Relaxed structures from a DFT study of Sr in place of Zn at the 180° domain wall on (21-30) in wurtzite ZnO

They can include metastable forms and reference structures, such as a clean host or a free molecule. Learned potentials proposed many of the starting structures, and made any amorphous part.

The defect with the wall at one place (O108SrZn107), relaxed in r2SCAN+rVV10:
216
Lattice="10.3901 0 0 0 8.5351 0 -0.0003 3.0373 28.6637" pbc="T T T"
O 2.861 0.24 0.401
O 8.049 0.247 0.412
Zn 4.889 0.258 0.413
Zn 10.075 0.26 0.442
Zn 2.293 2.047 0.768
O 0.266 2.068 0.774
O 5.452 2.069 0.764
Zn 7.48 2.054 0.772
O 2.856 5.737 1.47
Zn 4.881 5.744 1.486
O 8.048 5.741 1.476
Zn 10.072 5.748 1.5
O 0.284 7.564 1.822
Zn 2.255 7.557 1.793
O 5.473 7.566 1.808
Zn 7.443 7.559 1.799
O 2.876 2.686 2.512
Zn 4.845 2.689 2.506
O 8.07 2.689 2.515
Zn 10.04 2.691 2.511
O 0.28 4.51 2.87
Zn 2.249 4.512 2.853
O 5.472 4.511 2.865
Zn 7.442 4.513 2.856
O 2.872 8.177 3.559
Zn 4.839 8.182 3.566
O 8.065 8.178 3.562
Zn 10.033 8.183 3.573
O 0.275 1.47 3.918
Zn 2.244 1.464 3.916
O 5.469 1.47 3.916
Zn 7.438 1.466 3.917
O 2.872 5.123 4.614
Zn 4.84 5.126 4.621
O 8.066 5.125 4.616
Zn 10.034 5.126 4.623
O 0.276 6.951 4.96
Zn 2.246 6.951 4.957
O 5.468 6.953 4.961
Zn 7.438 6.952 4.958
O 2.872 2.075 5.673
Zn 4.842 2.077 5.676
O 8.066 2.077 5.673
Zn 10.037 2.079 5.675
O 0.275 3.904 6.016
Zn 2.243 3.903 6.012
O 5.469 3.905 6.019
Zn 7.437 3.903 6.013
O 2.872 7.56 6.716
Zn 4.84 7.566 6.716
O 8.066 7.562 6.715
Zn 10.035 7.567 6.71
Zn 2.242 0.848 7.069
Zn 7.437 0.849 7.069
O 0.274 0.852 7.071
O 5.469 0.853 7.075
O 2.877 4.517 7.768
Zn 4.846 4.515 7.78
O 8.07 4.519 7.769
Zn 10.041 4.516 7.775
O 0.28 6.341 8.104
Zn 2.249 6.34 8.125
O 5.471 6.342 8.118
Zn 7.439 6.341 8.12
O 2.879 1.458 8.828
Zn 4.85 1.469 8.841
O 8.072 1.463 8.827
Zn 10.044 1.47 8.835
O 0.265 3.285 9.146
Zn 2.288 3.281 9.143
Zn 7.476 3.285 9.146
O 5.451 3.289 9.163
Zn 10.072 6.989 9.835
O 2.86 6.959 9.866
Zn 4.888 6.98 9.862
O 8.046 6.969 9.859
O 0.266 8.784 10.223
Zn 2.292 8.768 10.223
O 5.452 8.787 10.236
Zn 7.479 8.776 10.223
Zn 0.295 3.904 11.003
O 2.325 3.891 11.01
Zn 5.491 3.906 11.024
O 7.516 3.896 11.009
O 10.115 5.716 11.318
Zn 2.902 5.696 11.367
O 4.925 5.719 11.365
Zn 8.088 5.705 11.359
Zn 0.299 9.398 12.086
O 2.326 9.388 12.085
Zn 5.496 9.399 12.101
O 7.519 9.394 12.082
Zn 2.928 2.674 12.405
O 4.9 2.686 12.422
Zn 8.12 2.679 12.404
O 10.091 2.68 12.39
Zn 0.352 6.349 13.036
O 2.319 6.34 13.111
Zn 5.531 6.34 13.107
O 7.497 6.34 13.099
O 10.096 8.148 13.448
Zn 2.941 8.165 13.467
O 4.909 8.162 13.48
Zn 8.124 8.161 13.459
Zn 0.333 3.293 14.15
O 2.305 3.289 14.173
Zn 5.539 3.299 14.182
O 7.507 3.297 14.174
O 10.107 5.131 14.422
Zn 2.931 5.115 14.52
O 4.899 5.123 14.518
Zn 8.143 5.125 14.506
Zn 0.35 8.733 15.202
O 2.317 8.764 15.236
Zn 5.542 8.775 15.237
O 7.509 8.767 15.223
O 10.103 2.014 15.499
Zn 2.935 2.063 15.569
O 4.904 2.067 15.574
Zn 8.135 2.063 15.567
Zn 0.347 5.744 16.166
O 7.492 5.768 16.242
O 2.322 5.721 16.296
Zn 5.533 5.758 16.259
O 4.896 7.57 16.647
Zn 8.153 7.567 16.639
Zn 2.926 7.558 16.658
O 10.133 7.559 16.661
Zn 0.353 2.658 17.226
Zn 5.53 2.648 17.34
O 7.49 2.638 17.33
O 2.327 2.696 17.338
O 9.98 4.423 17.345
Zn 8.05 4.491 17.616
Zn 3.048 4.504 17.669
O 5.017 4.512 17.687
O 2.317 8.165 18.428
Zn 5.544 8.192 18.39
O 7.507 8.196 18.378
Zn 0.341 8.274 18.403
Zn 2.913 10.013 18.768
O 4.884 10.002 18.766
Zn 8.164 10.012 18.761
O 10.138 10.116 18.756
Sr 0.277 5.1 19.447
O 2.625 5.114 19.466
Zn 5.594 5.117 19.471
O 7.629 5.112 19.466
Zn 3.044 6.978 19.828
O 5.016 6.966 19.83
Zn 8.063 7.024 19.846
O 10.001 7.279 19.889
O 7.499 10.546 20.528
O 2.312 10.612 20.542
Zn 5.536 10.562 20.529
Zn 0.33 10.525 20.603
Zn 8.056 3.844 20.949
Zn 3.042 3.876 20.907
O 5.015 3.887 20.897
O 9.988 3.694 21.151
O 2.329 7.543 21.577
Zn 5.533 7.561 21.63
O 7.494 7.553 21.642
Zn 0.352 7.582 21.651
Zn 2.925 9.383 21.957
O 4.894 9.386 21.961
Zn 8.146 9.378 21.972
O 10.108 9.371 22.052
O 2.325 4.488 22.639
Zn 5.532 4.511 22.686
O 7.492 4.511 22.701
Zn 0.348 4.449 22.756
Zn 2.925 6.325 23.003
O 4.894 6.334 23.018
Zn 8.155 6.326 23.018
O 10.131 6.307 23.016
O 2.316 9.987 23.723
Zn 5.533 9.995 23.72
O 7.503 9.996 23.726
Zn 0.343 10.003 23.785
Zn 2.938 3.281 24.07
O 4.904 3.284 24.077
Zn 8.142 3.283 24.085
O 10.103 3.274 24.177
Zn 0.34 6.939 24.782
O 2.311 6.936 24.764
Zn 5.545 6.945 24.768
O 7.515 6.94 24.774
Zn 2.947 8.758 25.119
O 4.915 8.768 25.124
Zn 8.134 8.768 25.123
O 10.102 8.754 25.159
O 2.319 3.901 25.828
Zn 5.532 3.897 25.837
O 7.5 3.9 25.84
Zn 0.35 3.906 25.907
Zn 2.942 5.726 26.182
O 4.911 5.726 26.175
Zn 8.13 5.723 26.19
O 10.1 5.731 26.197
Zn 0.336 9.383 26.914
O 2.309 9.375 26.877
Zn 5.532 9.386 26.892
O 7.503 9.381 26.885
Zn 2.908 11.195 27.203
O 4.929 11.205 27.22
Zn 8.099 11.201 27.213
O 10.124 11.196 27.258
O 2.328 6.342 27.924
O 7.52 6.348 27.93
Zn 0.299 6.368 27.937
Zn 5.494 6.363 27.919
Zn 2.897 8.152 28.275
O 4.923 8.169 28.285
Zn 8.091 8.156 28.28
O 10.118 8.168 28.305

The defect with the wall at one place (O108SrZn107), relaxed in r2SCAN+rVV10:
216
Lattice="10.3901 0 0 0 8.5351 0 -0.0003 3.0373 28.6637" pbc="T T T"
O 2.869 0.243 0.376
O 8.061 0.238 0.376
Zn 4.894 0.254 0.39
Zn 10.091 0.252 0.37
Zn 7.483 2.043 0.733
O 0.271 2.063 0.685
Zn 2.297 2.052 0.726
O 5.46 2.066 0.731
O 2.866 5.742 1.449
Zn 4.889 5.746 1.468
O 8.059 5.736 1.452
Zn 10.086 5.745 1.452
O 0.294 7.563 1.757
Zn 2.265 7.562 1.771
O 5.485 7.568 1.789
Zn 7.457 7.557 1.771
Zn 10.033 2.697 2.403
O 2.888 2.687 2.466
Zn 4.854 2.687 2.473
O 8.066 2.688 2.478
O 0.289 4.496 2.814
Zn 2.261 4.508 2.826
O 5.476 4.51 2.847
Zn 7.444 4.513 2.834
O 2.878 8.179 3.54
Zn 4.846 8.182 3.549
O 8.08 8.172 3.54
Zn 10.052 8.176 3.516
O 0.278 1.479 3.789
Zn 2.243 1.472 3.873
O 5.486 1.47 3.885
Zn 7.454 1.463 3.887
O 2.876 5.115 4.59
Zn 4.843 5.122 4.604
O 8.068 5.112 4.603
Zn 10.035 5.081 4.568
O 0.282 6.897 4.866
Zn 2.25 6.945 4.934
O 5.481 6.95 4.941
Zn 7.45 6.946 4.936
Zn 10.039 2.091 5.534
O 2.893 2.115 5.609
Zn 4.853 2.106 5.626
O 8.063 2.068 5.663
O 0.252 3.906 6.027
Zn 2.232 3.915 6.006
O 5.49 3.918 6.014
Zn 7.459 3.906 6.025
Zn 10.033 7.541 6.594
O 0.405 0.771 6.714
O 2.895 7.521 6.697
Zn 4.855 7.531 6.707
O 8.058 7.579 6.705
Zn 2.336 0.839 6.984
Zn 7.338 0.852 7.036
O 5.368 0.859 7.054
O 2.878 4.544 7.745
Zn 4.841 4.54 7.757
O 8.068 4.513 7.795
Zn 10.045 4.622 7.77
Zn 2.222 6.36 8.128
O 5.501 6.35 8.133
Zn 7.472 6.361 8.135
O 0.247 6.464 8.123
Sr 10.108 1.448 8.816
O 2.756 1.46 8.833
Zn 4.792 1.464 8.838
O 7.76 1.462 8.834
O 5.369 3.314 9.197
Zn 7.341 3.326 9.195
Zn 2.322 3.372 9.213
O 0.385 3.626 9.256
O 2.887 6.893 9.895
Zn 4.849 6.91 9.896
O 8.073 6.96 9.909
Zn 10.055 6.872 9.97
Zn 2.329 8.727 10.316
O 5.37 8.769 10.264
Zn 7.343 8.758 10.274
O 0.397 8.576 10.518
O 8.057 3.891 10.944
O 2.891 3.901 11.009
Zn 4.852 3.908 10.997
Zn 10.033 3.93 11.018
Zn 2.239 5.726 11.339
O 5.491 5.734 11.328
Zn 7.461 5.731 11.324
O 0.277 5.719 11.419
O 8.061 9.371 12.006
Zn 10.038 9.332 12.124
O 2.893 9.393 12.068
Zn 4.853 9.393 12.053
O 0.255 2.654 12.383
Zn 2.231 2.674 12.385
O 5.491 2.681 12.384
Zn 7.46 2.673 12.37
O 2.882 6.344 13.092
Zn 4.852 6.342 13.087
O 8.069 6.335 13.09
Zn 10.042 6.35 13.152
O 5.482 8.167 13.443
Zn 7.447 8.164 13.436
O 0.282 8.156 13.545
Zn 2.244 8.166 13.452
O 2.871 3.287 14.141
Zn 4.84 3.292 14.135
O 8.074 3.283 14.131
Zn 10.045 3.287 14.149
O 0.283 5.101 14.526
Zn 2.252 5.116 14.49
O 5.47 5.116 14.491
Zn 7.438 5.106 14.486
O 2.885 8.783 15.207
Zn 4.853 8.779 15.204
O 8.066 8.784 15.195
Zn 10.035 8.789 15.275
O 5.475 2.074 15.542
Zn 7.443 2.074 15.549
O 0.285 2.078 15.564
Zn 2.255 2.07 15.557
O 8.076 5.722 16.244
O 2.882 5.728 16.252
Zn 4.853 5.733 16.259
Zn 10.049 5.73 16.281
O 0.261 7.543 16.625
Zn 2.286 7.549 16.58
Zn 7.477 7.542 16.57
O 5.456 7.552 16.586
O 2.866 2.695 17.297
Zn 4.891 2.71 17.286
O 8.057 2.689 17.291
Zn 10.086 2.715 17.304
Zn 2.294 4.503 17.646
Zn 7.488 4.499 17.642
O 0.267 4.515 17.672
O 5.462 4.516 17.652
O 2.336 8.167 18.443
Zn 5.496 8.178 18.444
O 7.525 8.16 18.431
Zn 0.31 8.18 18.473
Zn 2.905 9.974 18.803
O 4.933 9.989 18.794
Zn 8.092 9.966 18.799
O 10.119 9.988 18.804
Zn 0.313 5.132 19.53
O 2.338 5.126 19.506
Zn 5.504 5.129 19.516
O 7.529 5.122 19.5
Zn 2.942 6.944 19.829
Zn 8.13 6.942 19.824
O 4.913 6.951 19.838
O 10.101 6.949 19.852
Zn 0.345 10.611 20.542
O 2.315 10.609 20.545
Zn 5.54 10.609 20.537
O 7.51 10.606 20.542
Zn 2.943 3.898 20.886
O 4.913 3.896 20.895
Zn 8.136 3.897 20.883
O 10.105 3.895 20.9
Zn 0.352 7.568 21.603
O 2.32 7.563 21.592
Zn 5.546 7.566 21.596
O 7.513 7.561 21.589
Zn 2.947 9.385 21.947
O 4.916 9.39 21.947
Zn 8.141 9.384 21.946
O 10.11 9.39 21.949
O 2.319 4.51 22.647
O 7.513 4.508 22.644
Zn 0.351 4.511 22.653
Zn 5.545 4.51 22.651
Zn 2.947 6.336 22.988
O 4.917 6.338 22.991
Zn 8.139 6.336 22.988
O 10.109 6.336 22.99
Zn 0.348 9.998 23.706
O 2.319 9.997 23.704
Zn 5.543 9.997 23.706
O 7.513 9.995 23.703
Zn 2.948 3.288 24.043
O 4.916 3.289 24.049
Zn 8.142 3.288 24.042
O 10.11 3.289 24.046
O 2.319 6.946 24.745
O 7.513 6.945 24.746
Zn 0.35 6.952 24.741
Zn 5.545 6.951 24.747
Zn 2.948 8.769 25.099
O 4.916 8.773 25.106
Zn 8.143 8.767 25.099
O 10.111 8.772 25.101
Zn 0.344 3.901 25.805
O 2.315 3.903 25.799
Zn 5.538 3.9 25.81
O 7.508 3.902 25.798
O 4.914 5.727 26.149
O 10.105 5.726 26.135
Zn 2.946 5.726 26.151
Zn 8.136 5.724 26.155
Zn 0.341 9.389 26.865
O 2.313 9.383 26.857
Zn 5.535 9.389 26.871
O 7.506 9.378 26.858
Zn 2.909 11.204 27.176
O 4.934 11.209 27.193
Zn 8.097 11.201 27.173
O 10.12 11.205 27.177
O 7.525 6.344 27.897
Zn 0.313 6.374 27.865
O 2.339 6.354 27.889
Zn 5.497 6.365 27.892
Zn 2.906 8.161 28.253
O 4.933 8.171 28.267
Zn 8.093 8.152 28.253
O 10.119 8.169 28.253

The defect with the wall at one place (O108SrZn107), relaxed in r2SCAN+rVV10:
216
Lattice="10.3901 0 0 0 8.5351 0 -0.0003 3.0373 28.6637" pbc="T T T"
O 2.868 0.245 0.386
O 8.062 0.245 0.389
Zn 4.895 0.258 0.397
Zn 10.089 0.261 0.398
O 0.272 2.067 0.748
O 5.464 2.067 0.75
Zn 2.298 2.05 0.754
Zn 7.49 2.05 0.755
O 2.866 5.74 1.455
Zn 4.89 5.745 1.469
O 8.059 5.741 1.455
Zn 10.084 5.748 1.465
O 0.291 7.567 1.786
Zn 2.263 7.559 1.776
O 5.484 7.567 1.791
Zn 7.456 7.559 1.777
O 2.886 2.687 2.497
Zn 4.855 2.688 2.491
O 8.08 2.687 2.498
Zn 10.05 2.689 2.487
O 0.291 4.511 2.833
Zn 2.26 4.513 2.835
O 5.483 4.511 2.846
Zn 7.452 4.513 2.834
O 2.883 8.175 3.543
Zn 4.85 8.178 3.549
O 8.076 8.175 3.544
Zn 10.045 8.18 3.542
O 0.287 1.465 3.888
Zn 2.256 1.462 3.899
O 5.48 1.467 3.899
Zn 7.449 1.462 3.9
O 2.884 5.126 4.596
Zn 4.85 5.127 4.6
O 8.076 5.127 4.595
Zn 10.044 5.133 4.58
O 0.286 6.954 4.938
Zn 2.257 6.952 4.944
O 5.479 6.952 4.949
Zn 7.45 6.954 4.945
Zn 10.05 2.07 5.645
O 2.884 2.071 5.657
Zn 4.854 2.071 5.659
O 8.079 2.072 5.658
O 0.291 3.899 5.956
Zn 2.257 3.9 5.99
O 5.481 3.901 5.993
Zn 7.447 3.899 5.984
O 2.883 7.56 6.706
Zn 4.853 7.564 6.706
O 8.077 7.558 6.706
Zn 10.047 7.565 6.694
O 0.281 0.85 7.046
Zn 2.247 0.848 7.056
O 5.489 0.849 7.059
Zn 7.458 0.849 7.061
O 2.896 4.518 7.743
O 8.075 4.515 7.744
Zn 10.043 4.512 7.7
Zn 4.863 4.515 7.751
O 0.287 6.322 8.079
Zn 2.256 6.334 8.108
O 5.483 6.34 8.113
Zn 7.452 6.338 8.114
O 2.902 1.457 8.81
Zn 4.872 1.461 8.823
O 8.08 1.465 8.83
Zn 10.056 1.472 8.819
O 0.307 3.291 9.051
Zn 2.323 3.283 9.126
O 5.45 3.288 9.142
Zn 7.479 3.291 9.129
Zn 10.089 6.942 9.822
O 2.854 6.937 9.862
Zn 4.877 6.959 9.854
O 8.069 6.958 9.854
O 0.311 8.733 10.137
Zn 2.329 8.762 10.201
O 5.447 8.768 10.22
Zn 7.48 8.761 10.213
Zn 0.277 3.942 10.884
O 2.319 3.884 11.007
Zn 5.476 3.936 10.992
O 7.485 3.95 10.975
Zn 2.865 5.702 11.389
O 4.891 5.728 11.383
Zn 8.101 5.726 11.384
O 10.141 5.737 11.386
O 9.949 2.593 12.031
Zn 0.284 9.365 11.972
O 2.327 9.405 12.067
Zn 5.477 9.359 12.093
O 7.484 9.35 12.083
Zn 8.025 2.661 12.323
Zn 3.021 2.671 12.373
O 4.994 2.683 12.406
O 2.3 6.337 13.146
Zn 0.326 6.449 13.121
Zn 5.525 6.364 13.107
O 7.488 6.373 13.106
Zn 2.892 8.187 13.482
O 4.863 8.168 13.496
Zn 8.144 8.186 13.491
O 10.119 8.286 13.486
Sr 0.256 3.271 14.142
O 2.604 3.286 14.179
Zn 5.581 3.29 14.191
O 7.616 3.286 14.184
Zn 3.03 5.146 14.547
O 5.002 5.137 14.551
Zn 8.05 5.193 14.57
O 9.988 5.448 14.606
Zn 0.323 8.704 15.331
Zn 5.523 8.737 15.257
O 7.485 8.721 15.258
O 2.301 8.784 15.263
Zn 3.024 2.052 15.622
O 4.999 2.061 15.615
Zn 8.045 2.021 15.669
O 9.98 1.877 15.863
O 2.318 5.716 16.295
Zn 5.521 5.732 16.35
O 7.482 5.726 16.363
Zn 0.342 5.753 16.367
Zn 8.136 7.55 16.696
Zn 2.914 7.556 16.677
O 4.883 7.557 16.683
O 10.097 7.543 16.77
O 2.316 2.661 17.36
Zn 5.521 2.683 17.406
O 7.481 2.684 17.423
Zn 0.339 2.626 17.473
Zn 2.915 4.499 17.722
O 4.884 4.506 17.738
Zn 8.144 4.499 17.739
O 10.12 4.482 17.735
O 2.307 8.162 18.441
Zn 5.526 8.168 18.438
O 7.494 8.171 18.447
Zn 0.336 8.176 18.501
Zn 2.928 9.991 18.796
O 4.895 9.991 18.799
Zn 8.131 9.993 18.811
O 10.095 9.982 18.895
Zn 0.333 5.112 19.502
O 2.304 5.114 19.482
Zn 5.537 5.116 19.488
O 7.507 5.116 19.494
Zn 2.937 6.938 19.843
O 4.907 6.942 19.843
Zn 8.125 6.946 19.848
O 10.095 6.929 19.876
Zn 0.348 10.612 20.622
O 2.317 10.607 20.556
Zn 5.53 10.603 20.555
O 7.497 10.605 20.568
Zn 2.941 3.903 20.893
O 4.909 3.9 20.895
Zn 8.129 3.897 20.901
O 10.099 3.904 20.916
Zn 0.339 7.553 21.622
O 2.311 7.555 21.6
Zn 5.534 7.556 21.601
O 7.503 7.556 21.607
Zn 2.94 9.38 21.958
O 4.909 9.381 21.959
Zn 8.131 9.381 21.964
O 10.101 9.373 21.995
Zn 0.342 4.515 22.669
O 2.313 4.51 22.651
Zn 5.537 4.509 22.653
O 7.506 4.51 22.659
Zn 2.94 6.336 23.006
O 4.909 6.335 23.006
Zn 8.133 6.336 23.009
O 10.103 6.335 23.024
Zn 0.344 9.995 23.742
O 2.315 9.994 23.716
Zn 5.536 9.995 23.716
O 7.506 9.995 23.722
Zn 2.943 3.288 24.05
O 4.911 3.289 24.056
Zn 8.137 3.287 24.054
O 10.106 3.289 24.065
Zn 0.345 6.95 24.773
O 2.315 6.944 24.763
Zn 5.539 6.948 24.761
O 7.508 6.944 24.766
Zn 2.946 8.768 25.113
O 4.913 8.771 25.118
Zn 8.138 8.768 25.115
O 10.105 8.769 25.133
Zn 0.342 3.901 25.824
O 2.312 3.902 25.807
Zn 5.536 3.899 25.816
O 7.506 3.902 25.811
Zn 2.941 5.723 26.17
O 4.91 5.724 26.164
Zn 8.134 5.723 26.172
O 10.104 5.723 26.171
Zn 0.341 9.392 26.891
O 2.312 9.383 26.871
Zn 5.533 9.39 26.881
O 7.504 9.383 26.873
Zn 2.907 11.205 27.186
O 4.931 11.21 27.201
Zn 8.1 11.205 27.188
O 10.125 11.21 27.204
O 2.333 6.345 27.912
O 7.525 6.344 27.913
Zn 0.305 6.362 27.909
Zn 5.498 6.361 27.906
Zn 2.903 8.154 28.26
O 4.93 8.167 28.271
Zn 8.094 8.153 28.26
O 10.121 8.166 28.271

The defect with the wall at one place (O108SrZn107), relaxed in r2SCAN+rVV10:
216
Lattice="10.3901 0 0 0 8.5351 0 -0.0003 3.0373 28.6637" pbc="T T T"
O 2.863 0.245 0.387
O 8.057 0.246 0.387
Zn 4.891 0.26 0.397
Zn 10.084 0.261 0.399
O 0.267 2.068 0.747
O 5.459 2.069 0.746
Zn 2.293 2.051 0.752
Zn 7.486 2.052 0.751
O 2.861 5.74 1.456
Zn 4.885 5.747 1.47
O 8.053 5.742 1.453
Zn 10.078 5.748 1.468
O 0.286 7.567 1.788
Zn 2.258 7.559 1.778
O 5.479 7.568 1.79
Zn 7.451 7.56 1.775
O 2.88 2.69 2.494
Zn 4.849 2.692 2.487
O 8.074 2.691 2.492
Zn 10.044 2.692 2.484
O 0.285 4.513 2.838
Zn 2.254 4.515 2.84
O 5.477 4.513 2.847
Zn 7.446 4.516 2.832
O 2.876 8.174 3.545
Zn 4.843 8.181 3.549
O 8.071 8.177 3.541
Zn 10.039 8.179 3.545
O 0.28 1.466 3.885
Zn 2.248 1.464 3.894
O 5.474 1.47 3.893
Zn 7.442 1.464 3.891
O 2.876 5.127 4.601
Zn 4.843 5.132 4.601
O 8.07 5.131 4.591
Zn 10.038 5.135 4.587
O 0.28 6.956 4.944
O 5.473 6.957 4.949
Zn 7.444 6.957 4.943
Zn 2.251 6.955 4.95
O 2.878 2.073 5.65
Zn 4.847 2.076 5.65
O 8.069 2.079 5.646
Zn 10.04 2.073 5.639
O 0.284 3.898 5.963
Zn 2.252 3.9 6
O 5.47 3.905 5.996
Zn 7.438 3.905 5.983
O 2.876 7.562 6.714
Zn 4.847 7.568 6.709
O 8.071 7.566 6.703
Zn 10.043 7.566 6.705
O 0.276 0.858 7.041
Zn 7.449 0.858 7.05
Zn 2.243 0.856 7.05
O 5.48 0.858 7.052
Zn 4.836 4.524 7.746
O 8.071 4.52 7.735
Zn 10.039 4.515 7.703
O 2.872 4.507 7.759
O 0.277 6.327 8.091
Zn 2.244 6.331 8.108
O 5.473 6.343 8.111
Zn 7.442 6.34 8.1
O 2.882 1.47 8.804
Zn 4.85 1.472 8.809
O 8.081 1.476 8.81
Zn 10.056 1.467 8.814
O 0.291 3.303 9.098
O 5.467 3.298 9.143
Zn 7.433 3.298 9.129
Zn 2.259 3.294 9.186
O 2.873 6.916 9.88
Zn 10.054 6.92 9.861
Zn 4.843 6.957 9.87
O 8.082 6.962 9.855
O 0.311 8.722 10.126
Zn 2.327 8.755 10.179
O 5.441 8.779 10.198
Zn 7.473 8.779 10.183
Zn 9.996 3.97 10.789
O 2.903 3.892 10.926
Zn 4.941 3.947 10.898
O 7.963 3.968 10.876
O 0.258 5.727 11.3
Zn 2.299 5.691 11.289
O 5.429 5.769 11.292
Zn 7.457 5.78 11.268
Zn 0.299 9.356 11.962
O 9.981 2.567 12.094
O 7.494 9.346 12.059
O 2.345 9.386 12.05
Zn 5.487 9.358 12.073
Zn 7.998 2.654 12.341
Zn 3.045 2.617 12.417
O 5.07 2.687 12.405
Zn 0.297 6.443 13.139
O 7.507 6.384 13.124
O 2.325 6.324 13.153
Zn 5.492 6.377 13.154
Zn 2.891 8.166 13.475
O 4.864 8.184 13.492
Zn 8.154 8.188 13.475
O 10.13 8.279 13.482
Sr 0.274 3.275 14.162
O 2.622 3.27 14.182
Zn 5.595 3.291 14.192
O 7.625 3.287 14.188
Zn 3.031 5.137 14.54
O 5.002 5.132 14.561
Zn 8.053 5.196 14.561
O 9.99 5.446 14.616
O 7.494 8.724 15.249
Zn 0.329 8.7 15.328
Zn 5.534 8.743 15.254
O 2.307 8.778 15.257
Zn 3.036 2.038 15.633
O 5.008 2.064 15.62
Zn 8.055 2.019 15.671
O 9.987 1.868 15.871
O 2.324 5.707 16.294
Zn 5.529 5.731 16.359
O 7.488 5.724 16.363
Zn 0.349 5.753 16.375
Zn 2.919 7.549 16.671
Zn 8.14 7.55 16.686
O 4.889 7.558 16.677
O 10.102 7.542 16.77
O 2.32 2.656 17.363
Zn 5.529 2.682 17.41
O 7.488 2.683 17.424
Zn 0.343 2.621 17.479
Zn 2.921 4.494 17.724
O 4.889 4.504 17.742
Zn 8.15 4.499 17.738
O 10.126 4.478 17.737
O 2.312 8.157 18.436
Zn 5.53 8.166 18.434
O 7.498 8.168 18.441
Zn 0.34 8.174 18.5
Zn 2.932 9.985 18.798
O 4.899 9.988 18.8
Zn 8.135 9.989 18.811
O 10.099 9.977 18.9
Zn 0.336 5.109 19.504
O 2.307 5.111 19.484
Zn 5.541 5.115 19.492
O 7.511 5.115 19.494
Zn 2.94 6.936 19.842
O 4.91 6.942 19.841
Zn 8.128 6.946 19.843
O 10.098 6.927 19.875
Zn 0.35 10.61 20.625
O 2.319 10.604 20.557
Zn 5.532 10.601 20.556
O 7.5 10.603 20.567
Zn 2.943 3.9 20.894
O 4.911 3.897 20.896
Zn 8.131 3.895 20.901
O 10.102 3.902 20.917
Zn 0.341 7.551 21.621
O 2.313 7.553 21.598
Zn 5.536 7.554 21.598
O 7.505 7.555 21.604
Zn 2.942 9.377 21.96
O 4.91 9.379 21.96
Zn 8.132 9.38 21.963
O 10.102 9.37 21.997
Zn 0.343 4.513 22.67
O 2.314 4.508 22.651
Zn 5.537 4.508 22.654
O 7.506 4.509 22.658
Zn 2.941 6.335 23.005
O 4.91 6.334 23.004
Zn 8.134 6.335 23.006
O 10.103 6.333 23.023
Zn 0.344 9.993 23.743
O 2.315 9.993 23.716
Zn 5.536 9.994 23.717
O 7.506 9.994 23.721
Zn 2.943 3.286 24.05
O 4.911 3.288 24.056
Zn 8.137 3.286 24.053
O 10.106 3.288 24.066
Zn 0.345 6.95 24.773
O 2.314 6.944 24.762
Zn 5.538 6.948 24.759
O 7.507 6.944 24.763
Zn 2.945 8.767 25.114
O 4.912 8.771 25.118
Zn 8.137 8.767 25.115
O 10.104 8.768 25.134
Zn 0.34 3.9 25.825
O 2.31 3.901 25.808
Zn 5.534 3.899 25.817
O 7.504 3.902 25.81
Zn 2.939 5.722 26.169
O 4.908 5.724 26.162
Zn 8.133 5.723 26.169
O 10.102 5.723 26.17
Zn 0.338 9.392 26.892
O 2.31 9.382 26.871
Zn 5.53 9.391 26.882
O 7.501 9.383 26.872
Zn 2.904 11.205 27.187
O 4.928 11.211 27.202
Zn 8.098 11.204 27.187
O 10.123 11.21 27.206
O 2.329 6.345 27.91
O 7.521 6.346 27.909
Zn 0.302 6.363 27.908
Zn 5.495 6.363 27.903
Zn 2.899 8.153 28.262
O 4.925 8.169 28.271
Zn 8.091 8.154 28.259
O 10.118 8.166 28.273
